Relaxed surfaces of La4Ti3O12 (R32)

Miller indices refer to the conventional cell with roughly a = 5.6 Å, c = 52.4 Å. A slab's termination, or an adsorbate's site, needn't be the most stable one. Unless it was free, the lattice is the bulk crystal's, which may come from another functional.

A (0001) slab (8 La, 24 O and 6 Ti atoms), relaxed in r2SCAN with the first 18 atoms held:
38
Lattice="5.5658 0 0 -2.7829 4.8201 0 0 0 31.4729" pbc="T T F"
O -0.324 1.607 12.643
La 2.783 1.607 12.643
O 1.554 3.736 12.643
O -1.229 4.297 12.643
Ti 0 3.213 13.813
O 3.101 0.008 14.79
O 1.239 2.131 14.79
O 4.009 2.681 14.79
La 0 0 15.064
Ti 2.783 1.607 16.197
O 1.557 0.474 16.963
O 4.377 1.111 16.963
O 2.415 3.235 16.963
La 0 3.213 17.465
La 0 0 19.213
O 1.179 2.09 19.321
O -1.562 2.754 19.321
O 0.383 4.796 19.321
La 0 0 8.279
O 2.321 0.021 8.302
O 4.387 2 8.302
O 1.641 2.799 8.302
Ti 2.783 1.607 9.096
La 0 3.213 10.211
O 4.016 0.489 10.442
O 1.198 1.097 10.442
O 3.134 3.234 10.442
Ti 0 0 11.587
Ti 2.783 1.607 20.223
O 1.582 0.505 21.417
O 4.337 1.117 21.417
O 2.429 3.198 21.417
La 0 3.213 21.55
Ti 0 0 22.754
O 0.464 1.583 23.552
La 2.783 1.607 23.55
O -1.644 3.627 23.552
O 1.18 4.43 23.552

A (10-14) slab (24 La, 72 O and 18 Ti atoms), relaxed in r2SCAN:
114
Lattice="5.5658 0 0 0 18.7182 0 0 0 28.6938" pbc="T T F"
O 1.092 10.491 7.719
O 3.475 8.284 7.773
O 3.333 17.748 7.769
O 0.998 1.307 7.961
Ti 2.694 0.621 8.188
Ti 2.723 9.865 8.171
La 0.176 12.672 8.286
O 2.215 13.518 8.317
O 4.044 1.784 8.577
O 3.994 11.097 8.592
O 1.631 3.997 8.666
Ti 0.146 3.055 8.792
La 2.822 6.303 8.866
La 2.781 15.638 8.978
O 0.71 6.894 9.214
O 0.492 16.314 9.234
O 4.49 4.357 9.294
La 5.498 9.128 9.74
La 5.476 18.502 9.752
O 2.329 9.589 9.946
O 2.361 0.266 9.983
O 4.521 14.18 10.027
O 0.419 2.491 10.541
O 0.475 11.81 10.484
La 2.904 2.821 10.569
La 2.887 12.116 10.602
O 3.877 7.517 10.778
O 1.735 14.52 10.914
Ti 0.093 15.338 10.9
O 3.912 16.859 10.956
La 0.063 5.732 11.143
O 2.471 5.119 11.272
O 1.116 7.844 11.711
O 1.216 17.128 11.656
O 4.387 0.73 11.82
Ti 2.781 8.721 11.765
O 4.41 10.034 11.771
Ti 2.777 18.116 11.756
Ti 0.109 11.57 12.343
O 1.621 10.289 12.432
O 1.575 0.92 12.469
Ti 0.078 2.127 12.486
O 4.106 3.325 12.606
O 4.091 12.624 12.564
O 5.202 15.266 12.754
La 2.859 14.811 13.018
O 1.316 3.467 13.084
Ti 2.832 4.995 13.096
O 1.315 12.817 13.094
O 4.38 5.942 13.304
O 3.203 8.481 13.572
O 3.153 17.765 13.597
La 0.045 8.448 13.719
La 0.035 17.513 13.714
O 1.585 6.091 13.875
La 2.842 1.655 14.347
O 5.278 1.655 14.347
La 2.864 11.014 14.347
O 5.301 11.014 14.347
O 1.585 15.937 14.818
La 0.035 4.515 14.98
La 0.045 13.58 14.975
O 3.153 4.263 15.096
O 3.203 13.547 15.122
O 4.38 16.086 15.39
O 1.315 9.211 15.6
Ti 2.832 17.033 15.597
O 1.316 18.561 15.61
La 2.859 7.217 15.676
O 5.202 6.762 15.94
O 4.091 9.405 16.13
O 4.106 18.704 16.088
Ti 0.078 1.183 16.208
O 1.575 2.39 16.225
O 1.621 11.74 16.261
Ti 0.109 10.458 16.35
O 4.387 2.58 16.874
Ti 2.777 3.912 16.938
O 4.41 11.994 16.923
Ti 2.781 13.308 16.929
O 1.216 4.901 17.038
O 1.116 14.184 16.983
O 2.471 16.909 17.421
La 0.063 16.296 17.551
O 3.912 5.169 17.738
Ti 0.093 6.69 17.794
O 1.735 7.508 17.78
O 3.877 14.512 17.915
La 2.904 0.489 18.125
La 2.887 9.913 18.092
O 0.419 0.819 18.153
O 0.475 10.218 18.21
O 2.361 3.044 18.711
O 4.521 7.848 18.667
O 2.329 12.439 18.748
La 5.476 3.526 18.942
La 5.498 12.9 18.954
O 4.49 17.671 19.4
O 0.492 5.714 19.459
O 0.71 15.134 19.48
La 2.781 6.39 19.716
La 2.822 15.725 19.828
Ti 0.146 0.255 19.902
O 1.631 18.032 20.028
O 4.044 1.526 20.117
O 3.994 10.931 20.102
O 2.215 8.51 20.377
La 0.176 9.356 20.408
Ti 2.694 2.689 20.506
Ti 2.723 12.163 20.522
O 0.998 2.003 20.733
O 3.333 4.28 20.925
O 3.475 13.744 20.921
O 1.092 11.537 20.975

A (0 1 -1 14) slab (32 La, 96 O and 24 Ti atoms), relaxed in r2SCAN with the first 62 atoms held:
152
Lattice="5.5658 0 0 0 28.5488 0 0 0 27.3067" pbc="T T F"
O 1.594 11.088 11.428
O 5.198 24.897 11.602
O 3.166 6.732 11.839
La 0 6.78 11.94
O 0.318 21.016 11.878
Ti 0 23.142 12.001
La 2.783 25.189 12.011
Ti 0 19.142 12.102
La 2.783 21.178 12.098
Ti 2.783 0.849 12.178
La 0 2.881 12.169
O 2.449 2.881 12.169
Ti 2.783 4.914 12.161
La 2.783 13.133 12.24
Ti 0 15.169 12.237
La 2.783 17.156 12.169
O 5.242 17.156 12.169
La 2.783 9.122 12.327
Ti 0 11.169 12.337
La 0 27.531 12.399
O 0.318 13.295 12.461
O 3.166 27.579 12.499
O 5.198 9.414 12.736
O 1.594 23.223 12.91
O 1.179 5.067 13.141
O 4.009 19.325 13.2
O 4.339 22.721 13.303
O 4.341 1.21 13.475
O 1.554 15.478 13.48
O 1.239 18.891 13.539
O 4.004 4.543 13.55
O 1.558 0.754 13.831
O 4.022 11.622 13.768
O 4.336 15.035 13.826
O 1.221 25.97 13.756
O 1.557 7.792 14.004
O 1.226 11.189 14.107
O 3.962 25.447 14.165
O 4.377 7.29 14.396
O 2.415 21.099 14.571
O 0.383 2.935 14.807
O 3.101 17.218 14.846
La 2.783 2.982 14.908
Ti 2.783 19.344 14.97
La 0 21.391 14.98
Ti 0 1.116 15.129
La 0 13.358 15.137
O 2.459 13.358 15.137
Ti 2.783 15.344 15.07
La 0 17.381 15.066
Ti 0 25.6 15.146
La 2.783 27.632 15.137
O 5.232 27.632 15.137
La 0 9.335 15.209
Ti 2.783 11.371 15.205
La 0 5.324 15.295
Ti 2.783 7.371 15.305
O 3.101 9.497 15.429
La 2.783 23.733 15.367
O 0.383 23.781 15.467
O 2.415 5.616 15.704
O 4.377 19.426 15.879
O 1.407 4.966 7.973
O 1.84 27.964 7.986
O 1.578 8.535 8.074
O 1.414 15.253 8.127
O 4.208 18.937 8.061
O 4.015 4.652 8.198
O 1.29 18.796 8.233
O 4.413 22.794 8.173
O 4.329 14.828 8.416
O 2.417 24.789 8.511
O 0.26 10.715 8.868
La 5.54 16.948 8.947
Ti 2.568 26.639 8.92
Ti 0.041 4.824 9.046
La 0.071 0.474 9.148
La 2.77 6.747 9.097
La 2.654 10.712 9.135
La 0.003 20.639 9.099
Ti 2.872 22.809 9.138
La 5.499 24.719 9.146
Ti 0.179 8.804 9.217
Ti 2.83 18.851 9.182
O 2.529 21.015 9.226
O 0.355 2.753 9.297
Ti 2.728 15.031 9.261
La 2.776 3.204 9.4
O 5.285 6.754 9.392
O 4.312 26.888 9.372
La 5.559 13.227 9.544
O 2.41 13.1 9.572
O 3.101 16.986 9.638
O 3.876 8.92 9.827
O 1.027 23.03 10.141
O 1.477 26.558 10.363
O 1.581 4.972 10.553
O 4.256 19.366 10.619
O 3.879 1.126 10.692
O 1.223 8.476 10.669
O 3.75 23.029 10.702
O 1.208 15.279 10.779
O 4.317 4.473 10.883
O 1.501 18.84 10.883
O 4.319 11.595 11.051
O 4.051 14.818 11.117
O 1.117 0.687 11.216
O 3.9 1.278 16.091
O 1.268 15.695 16.189
O 1.536 18.918 16.256
O 4.284 11.674 16.423
O 1.534 26.04 16.424
O 3.991 15.235 16.528
O 1.097 0.838 16.614
O 0.968 7.484 16.604
O 4.006 22.037 16.638
O 1.473 11.147 16.688
O 4.364 25.541 16.753
O 4.26 3.956 16.944
O 3.809 7.484 17.165
O 1.093 21.593 17.48
O 0.318 13.527 17.668
O 5.193 17.414 17.734
La 2.776 17.286 17.763
O 1.529 3.626 17.935
O 2.502 23.759 17.914
La 5.559 27.31 17.907
Ti 5.511 15.482 18.045
O 3.137 27.761 18.009
O 5.312 9.499 18.081
Ti 0.047 11.663 18.124
Ti 2.962 21.709 18.089
La 2.854 1.491 18.158
La 2.716 5.794 18.16
Ti 0.09 7.704 18.169
La 2.786 9.874 18.208
La 5.436 19.802 18.172
La 5.553 23.767 18.21
Ti 2.824 25.689 18.261
Ti 5.35 3.874 18.386
La 2.757 13.566 18.36
O 3.043 19.798 18.439
O 5.2 5.725 18.796
O 1.546 15.685 18.891
O 1.63 7.719 19.134
O 4.073 11.718 19.074
O 1.232 25.862 19.108
O 1.425 11.576 19.246
O 4.197 15.26 19.18
O 4.361 21.979 19.233
O 4.623 2.55 19.321
O 4.189 25.548 19.333

A (11-20) slab (32 La, 96 O and 24 Ti atoms), relaxed in r2SCAN with the first 60 atoms held:
152
Lattice="9.6402 0 0 3.2134 17.5803 0 0 0 26.4574" pbc="T T F"
O 4.82 0 11.508
O 1.628 4.321 11.464
O 1.607 8.79 11.498
O 11.225 13.26 11.464
La 0 0 11.832
Ti 6.427 1.17 11.832
La 3.213 2.421 11.832
Ti 9.64 3.554 11.832
La 6.427 4.823 11.832
La 3.213 6.57 11.832
Ti 9.64 7.545 11.832
La 6.427 8.79 11.832
Ti 3.213 10.035 11.832
La 9.64 11.01 11.832
La 6.427 12.758 11.832
Ti 3.213 14.026 11.832
La 9.64 15.159 11.832
Ti 6.427 16.41 11.832
O 8.041 2.148 12.15
O 4.812 15.433 12.15
O 8.009 6.679 12.216
O 4.844 10.902 12.216
O 5.303 6.679 13.011
O 7.55 10.902 13.011
O 1.075 2.148 13.058
O 5.344 2.148 13.072
O 10.788 6.679 13.053
O 2.066 10.902 13.053
O 7.509 15.433 13.072
O 11.779 15.433 13.058
O 2.691 0 13.386
O 6.949 0 13.386
O 3.687 4.321 13.389
O 9.145 4.321 13.426
O 3.728 8.79 13.391
O 9.126 8.79 13.391
O 3.709 13.26 13.426
O 9.166 13.26 13.389
O 6.449 4.321 14.247
O 6.405 13.26 14.247
O 0 0 14.291
O 6.427 8.79 14.281
La 4.82 0 14.615
Ti 1.607 1.17 14.615
La 8.033 2.421 14.615
Ti 4.82 3.554 14.615
La 1.607 4.823 14.615
La 8.033 6.57 14.615
Ti 4.82 7.545 14.615
La 1.607 8.79 14.615
Ti 8.033 10.035 14.615
La 4.82 11.01 14.615
La 11.247 12.758 14.615
Ti 8.033 14.026 14.615
La 4.82 15.159 14.615
Ti 11.247 16.41 14.615
O 3.221 2.148 14.933
O 9.632 15.433 14.933
O 3.189 6.679 14.999
O 9.664 10.902 14.999
O 3.606 4.32 7.89
O 9.247 13.26 7.89
O 9.287 4.551 8.044
O 3.566 13.029 8.044
O 9.036 8.453 8.127
O 3.818 9.127 8.127
O 7.022 0.335 8.153
O 5.832 17.245 8.153
O 6.401 4.154 8.548
O 6.453 13.426 8.548
O 6.427 8.79 8.734
O 0 0 8.897
La 8.118 2.646 8.861
La 7.985 6.363 8.877
La 4.869 11.217 8.877
La 4.736 14.935 8.861
Ti 4.713 3.621 9.028
Ti 8.141 13.959 9.028
La 4.82 0 9.095
La 1.656 4.767 9.083
La 1.607 8.79 9.07
La 11.198 12.814 9.083
Ti 1.721 0.882 9.155
Ti 4.721 7.857 9.157
Ti 8.133 9.723 9.157
Ti 11.132 16.699 9.155
O 3.334 2.035 9.282
O 9.52 15.546 9.282
O 3.129 6.811 9.36
O 9.724 10.769 9.36
O 0.593 2.301 10.071
O 5.955 6.631 10.126
O 6.899 10.95 10.126
O 12.261 15.28 10.071
O 5.952 2.065 10.249
O 10.07 6.735 10.17
O 2.783 10.845 10.17
O 6.902 15.515 10.249
O 4.27 4.348 10.65
O 8.584 13.232 10.65
O 8.446 4.329 10.666
O 4.408 13.251 10.666
O 2.13 0.17 10.793
O 4.309 8.682 10.757
O 8.545 8.898 10.757
O 10.723 17.411 10.793
O 5.887 2.037 15.717
O 0.489 2.287 15.735
O 12.365 15.293 15.735
O 6.967 15.544 15.717
O 10.116 6.588 15.786
O 6.021 6.675 15.789
O 6.832 10.905 15.789
O 2.737 10.992 15.786
O 2.142 0.168 16.224
O 4.34 4.275 16.247
O 4.293 8.762 16.208
O 8.56 8.818 16.208
O 8.514 13.306 16.247
O 10.712 17.413 16.224
O 8.451 4.245 16.454
O 4.403 13.335 16.454
O 1.674 4.246 17.057
O 1.607 8.79 17.081
O 11.18 13.334 17.057
O 4.82 0 17.343
Ti 9.795 3.281 17.307
Ti 3.059 14.299 17.307
Ti 6.33 1.4 17.386
La 3.217 2.342 17.358
La 3.09 6.621 17.399
Ti 9.664 7.396 17.395
La 6.427 8.79 17.448
Ti 3.189 10.184 17.395
La 9.764 10.96 17.399
La 9.636 15.238 17.358
Ti 6.523 16.18 17.386
La 0 0 17.498
La 6.383 5.083 17.601
La 6.47 12.497 17.601
O 8.054 1.918 17.735
O 4.799 15.663 17.735
O 7.976 6.875 17.9
O 4.877 10.706 17.9
O 5.407 2.595 18.328
O 7.446 14.985 18.328
O 1.066 1.98 18.354
O 5.075 6.701 18.418
O 7.778 10.88 18.418
O 11.788 15.6 18.354
O 10.729 6.647 18.562
O 2.124 10.934 18.562
